Relaxed structures: Pnma SrHfO3(001) on F-43m CdS(110)

1 cell of SrHfO3(001) on 2 of CdS(110), with [100] along [001]; the film is strained by +1.8% and +1.4% in the plane and −1.2% along its normal. The learned potential PET-MAD placed the film on the substrate, for up to three pairs of terminations. DFT then relaxed up to 6 Å on each side of the interface, with the rest of the substrate held and the rest of the film rigid, and the same atoms of each slab alone.

The interface (22 Cd, 14 Hf, 42 O, 22 S and 14 Sr atoms), relaxed in r2SCAN+rVV10:
114
Lattice="0 5.862 0 -8.2902 0 0 0 0 56" pbc="T T F"
S -6.21 1.59 7.444
S -2.065 1.59 7.444
Cd -8.283 0.443 8.093
Cd -4.138 0.443 8.093
Cd -6.213 2.965 9.541
Cd -2.067 2.965 9.541
S -8.285 4.418 9.71
S -4.14 4.418 9.71
S -6.214 1.511 11.682
S -2.069 1.511 11.682
Cd -8.287 0.048 11.776
Cd -4.142 0.048 11.776
Cd -6.218 2.931 13.786
Cd -2.072 2.931 13.786
S -4.145 4.396 13.786
S 0 4.396 13.786
Cd -4.145 0 15.859
Cd 0 0 15.859
S -6.218 1.466 15.859
S -2.072 1.466 15.859
Cd -6.218 2.931 17.931
Cd -2.072 2.931 17.931
S -4.145 4.396 17.931
S 0 4.396 17.931
Cd -4.145 0 20.004
Cd 0 0 20.004
S -6.218 1.466 20.004
S -2.072 1.466 20.004
Cd -6.218 2.931 22.076
Cd -2.072 2.931 22.076
S -4.145 4.396 22.076
S 0 4.396 22.076
Cd -8.285 0.102 24.069
S -6.178 1.484 24.155
S -2.102 1.484 24.155
Cd -4.14 5.838 24.151
S -8.279 4.408 26.051
Cd -6.252 2.964 26.235
Cd -2.016 2.964 26.235
S -4.134 4.366 26.242
Cd -4.129 0.239 28.016
S -6.277 1.56 28.311
S -1.982 1.561 28.312
Cd -8.274 5.543 28.271
O -6.606 4.526 29.534
O -1.65 4.526 29.536
Sr -4.129 3.227 30.207
O -4.128 0.007 30.358
Sr -8.274 3.009 30.509
Hf -6.213 0.175 30.724
Hf -2.043 0.175 30.726
O -8.273 0.526 31.006
O -5.862 2.062 31.688
O -2.395 2.062 31.688
O -6.017 5.002 32.386
O -2.237 5.003 32.39
O -8.273 3.248 33.072
Sr -4.128 0.457 33.449
Hf -6.19 3.175 33.408
Hf -2.065 3.173 33.41
Sr -8.272 0.044 33.556
O -4.128 3.117 33.81
O -6.45 1.523 34.646
O -1.806 1.514 34.639
O -1.766 4.436 35.065
O -6.491 4.45 35.053
O -4.126 0.139 35.924
Sr -8.274 3.01 36.244
Hf -6.2 0.24 36.288
Hf -2.055 0.241 36.288
Sr -4.127 3.337 36.332
O -8.275 0.335 36.65
O -5.909 1.893 37.522
O -2.345 1.908 37.509
O -5.915 4.825 37.901
O -2.342 4.839 37.912
O -8.276 3.26 38.773
Sr -4.128 0.404 39.092
Hf -6.201 3.171 39.135
Hf -2.056 3.172 39.135
Sr -8.273 0.08 39.178
O -4.126 3.076 39.498
O -6.488 1.519 40.368
O -1.77 1.504 40.356
O -6.491 4.45 40.747
O -1.766 4.436 40.759
O -4.126 0.139 41.618
Sr -8.274 3.01 41.938
Hf -6.2 0.24 41.982
Hf -2.055 0.241 41.982
Sr -4.127 3.337 42.026
O -8.275 0.335 42.344
O -5.909 1.893 43.216
O -2.345 1.908 43.203
O -5.915 4.825 43.595
O -2.342 4.839 43.606
O -8.274 3.281 44.515
Sr -8.275 0.048 44.836
Sr -4.131 0.421 44.772
Hf -6.192 3.204 44.86
Hf -2.069 3.207 44.859
O -4.128 3.025 45.191
O -6.417 1.361 45.881
O -1.845 1.361 45.876
O -6.36 4.369 46.53
O -1.894 4.37 46.529
O -4.127 0.073 47.588
Hf -6.237 0.468 47.604
Hf -2.022 0.469 47.601
Sr -4.128 3.305 47.736
O -8.273 0.06 47.934
Sr -8.274 3.269 47.875
O -6.153 2.13 48.575
O -2.099 2.129 48.573

The strained slab of Pnma SrHfO3(001) alone (14 Hf, 42 O and 14 Sr atoms), relaxed in r2SCAN+rVV10:
70
Lattice="0 5.862 0 -8.2902 0 0 0 0 32" pbc="T T F"
O -6.241 4.281 6.555
O -2.006 4.281 6.558
O -4.123 0.473 7.205
Sr -4.123 3.116 7.242
Sr -8.269 3.087 7.4
Hf -6.159 0.068 7.539
Hf -2.087 0.069 7.543
O -8.268 0.441 7.566
O -6.04 2.024 8.597
O -2.207 2.025 8.596
O -5.978 5.031 9.253
O -2.267 5.032 9.258
O -8.269 3.364 9.937
Sr -4.124 0.493 10.306
Hf -6.206 3.189 10.276
Hf -2.041 3.188 10.277
Sr -8.267 0.111 10.365
O -4.123 3.11 10.612
O -6.472 1.565 11.528
O -1.774 1.557 11.521
O -6.487 4.485 11.92
O -1.762 4.47 11.932
O -4.122 0.174 12.791
Sr -8.27 3.045 13.111
Hf -6.196 0.275 13.155
Hf -2.051 0.276 13.155
Sr -4.123 3.372 13.199
O -8.271 0.369 13.517
O -5.905 1.928 14.389
O -2.341 1.943 14.376
O -5.91 4.86 14.768
O -2.338 4.873 14.779
O -8.272 3.294 15.639
Sr -8.269 0.114 16.045
Sr -4.124 0.439 15.959
Hf -6.197 3.206 16.002
Hf -2.052 3.207 16.002
O -4.122 3.111 16.365
O -1.766 1.538 17.223
O -6.484 1.553 17.235
O -6.487 4.485 17.614
O -1.762 4.47 17.626
O -4.122 0.174 18.485
Hf -6.196 0.275 18.849
Hf -2.051 0.276 18.849
Sr -8.27 3.045 18.805
Sr -4.123 3.372 18.893
O -8.271 0.369 19.211
O -5.905 1.928 20.083
O -2.341 1.943 20.07
O -5.91 4.86 20.462
O -2.338 4.873 20.473
O -8.27 3.315 21.382
Sr -4.127 0.455 21.639
Sr -8.271 0.083 21.703
Hf -6.188 3.238 21.727
Hf -2.065 3.242 21.726
O -4.124 3.06 22.058
O -6.412 1.396 22.748
O -1.841 1.396 22.743
O -6.356 4.404 23.397
O -1.89 4.404 23.396
O -4.123 0.108 24.455
Hf -6.233 0.502 24.471
Hf -2.018 0.503 24.468
Sr -4.124 3.34 24.603
Sr -8.27 3.303 24.742
O -8.269 0.094 24.801
O -6.149 2.164 25.442
O -2.095 2.164 25.44

The interface (22 Cd, 14 Hf, 42 O, 22 S and 14 Sr atoms), relaxed in r2SCAN+rVV10:
114
Lattice="0 5.862 0 -8.2902 0 0 0 0 56" pbc="T T F"
S -6.21 1.59 7.443
S -2.065 1.59 7.443
Cd -8.283 0.443 8.092
Cd -4.138 0.443 8.092
Cd -6.213 2.965 9.54
Cd -2.067 2.965 9.54
S -8.285 4.418 9.709
S -4.14 4.418 9.709
S -6.214 1.511 11.681
S -2.069 1.511 11.681
Cd -8.287 0.048 11.775
Cd -4.142 0.048 11.775
Cd -6.218 2.931 13.785
Cd -2.072 2.931 13.785
S -4.145 4.396 13.785
S 0 4.396 13.785
Cd -4.145 0 15.858
Cd 0 0 15.858
S -6.218 1.466 15.858
S -2.072 1.466 15.858
Cd -6.218 2.931 17.93
Cd -2.072 2.931 17.93
S -4.145 4.396 17.93
S 0 4.396 17.93
Cd -4.145 0 20.003
Cd 0 0 20.003
S -6.218 1.466 20.003
S -2.072 1.466 20.003
Cd -6.218 2.931 22.075
Cd -2.072 2.931 22.075
S -4.145 4.396 22.075
S 0 4.396 22.075
Cd -3.933 0.158 24.015
S -6.254 1.299 24.031
Cd -0.239 0.056 24.079
S -2.051 1.741 24.32
Cd -6.328 3.178 25.63
S -4.14 4.327 25.93
S -0.069 4.488 26.223
Cd -2.173 3.172 27.151
Cd -4.855 0.158 27.571
Cd -8.079 0.638 27.751
S -2.323 0.579 27.99
S -6.199 2.26 28.057
O -1.983 3.253 29.376
O -5.905 5.324 29.428
O -8.227 1.002 30.237
Hf -1.98 1.466 30.415
Sr -4.051 4.12 30.45
Sr -8.232 4.241 30.375
Hf -6.123 1.15 30.514
O -4.064 1.483 30.75
O -6.432 2.972 31.581
O -1.942 5.662 31.804
O -1.554 2.707 31.926
O -6.249 0.083 32.183
O -4.07 4.156 32.971
Sr -4.048 1.116 33.326
Sr -8.217 1.295 33.253
Hf -6.138 4.159 33.286
Hf -1.993 4.182 33.286
O -8.206 4.286 33.611
O -5.923 2.499 34.484
O -2.271 2.555 34.572
O -5.843 5.443 34.913
O -2.278 5.458 34.901
O -8.204 1.147 35.772
Hf -6.132 1.249 36.136
Hf -1.987 1.248 36.136
Sr -4.062 4.018 36.092
Sr -8.205 4.345 36.18
O -4.062 1.342 36.498
O -6.422 2.916 37.357
O -1.696 2.901 37.37
O -1.702 5.833 37.749
O -6.419 5.846 37.76
O -4.063 4.267 38.621
Sr -8.205 1.412 38.94
Sr -4.06 1.087 39.026
Hf -6.133 4.18 38.983
Hf -1.988 4.179 38.983
O -8.204 4.084 39.346
O -5.847 2.511 40.204
O -2.275 2.526 40.217
O -5.843 5.443 40.608
O -2.278 5.458 40.595
O -8.204 1.147 41.466
Hf -6.132 1.249 41.83
Hf -1.987 1.248 41.83
Sr -4.062 4.018 41.786
Sr -8.205 4.345 41.874
O -4.062 1.342 42.192
O -6.422 2.916 43.051
O -1.696 2.901 43.064
O -1.702 5.833 43.443
O -6.419 5.846 43.455
O -4.072 4.156 44.338
Sr -4.037 1.178 44.698
Sr -8.217 1.376 44.679
Hf -6.141 4.222 44.7
Hf -1.986 4.157 44.688
O -8.208 4.136 45.028
O -5.984 2.38 45.739
O -2.364 5.718 45.986
O -2.143 2.759 46.201
O -5.905 5.367 46.412
O -8.212 1.129 47.38
Hf -2.047 0.937 47.55
Hf -6.109 1.467 47.461
Sr -4.031 4.092 47.644
Sr -8.181 4.227 47.581
O -4.058 1.339 47.795
O -6.227 3.113 48.459
O -1.952 5.168 48.591

The strained slab of Pnma SrHfO3(001) alone (14 Hf, 42 O and 14 Sr atoms), relaxed in r2SCAN+rVV10:
70
Lattice="0 5.862 0 -8.2902 0 0 0 0 33.6" pbc="T T F"
O -2.01 3.168 7.222
O -6.047 5.279 7.279
O -8.218 1.162 8.024
Sr -8.232 4.282 8.108
Hf -1.947 1.534 8.243
Sr -4.071 4.17 8.194
Hf -6.154 1.048 8.29
O -4.061 1.35 8.375
O -6.359 3.009 9.328
O -1.885 5.508 9.483
O -1.724 2.53 9.876
O -6.264 0.128 10.004
O -4.074 4.202 10.745
Sr -4.035 1.171 11.084
Sr -8.17 1.349 11.065
Hf -6.127 4.159 11.051
Hf -2.004 4.197 11.078
O -8.212 4.207 11.376
O -5.917 2.504 12.256
O -2.322 2.605 12.419
O -5.849 5.454 12.697
O -2.284 5.469 12.685
O -8.209 1.157 13.556
Hf -6.138 1.26 13.92
Hf -1.993 1.258 13.919
Sr -4.067 4.028 13.876
Sr -8.21 4.355 13.964
O -4.068 1.353 14.282
O -6.428 2.926 15.141
O -1.702 2.912 15.154
O -1.707 5.843 15.533
O -6.425 5.857 15.544
O -4.069 4.278 16.404
Sr -8.211 1.423 16.724
Sr -4.066 1.098 16.81
Hf -6.139 4.191 16.767
Hf -1.994 4.189 16.767
O -8.21 4.095 17.13
O -5.853 2.522 17.988
O -2.281 2.537 18
O -5.849 5.454 18.391
O -2.284 5.469 18.379
O -8.209 1.157 19.25
Hf -6.138 1.26 19.614
Hf -1.993 1.258 19.614
Sr -4.067 4.028 19.57
Sr -8.21 4.355 19.658
O -4.068 1.353 19.976
O -6.428 2.926 20.835
O -1.702 2.912 20.848
O -1.707 5.843 21.227
O -6.425 5.857 21.238
O -4.078 4.167 22.122
Sr -4.043 1.188 22.482
Sr -8.223 1.387 22.463
Hf -6.147 4.232 22.483
Hf -1.992 4.168 22.472
O -8.214 4.147 22.811
O -5.99 2.39 23.523
O -2.37 5.729 23.77
O -2.149 2.77 23.985
O -5.911 5.378 24.196
O -8.218 1.14 25.164
Hf -6.114 1.478 25.245
Hf -2.053 0.948 25.334
Sr -4.037 4.103 25.428
Sr -8.186 4.238 25.365
O -4.064 1.35 25.579
O -6.233 3.124 26.242
O -1.958 5.178 26.375
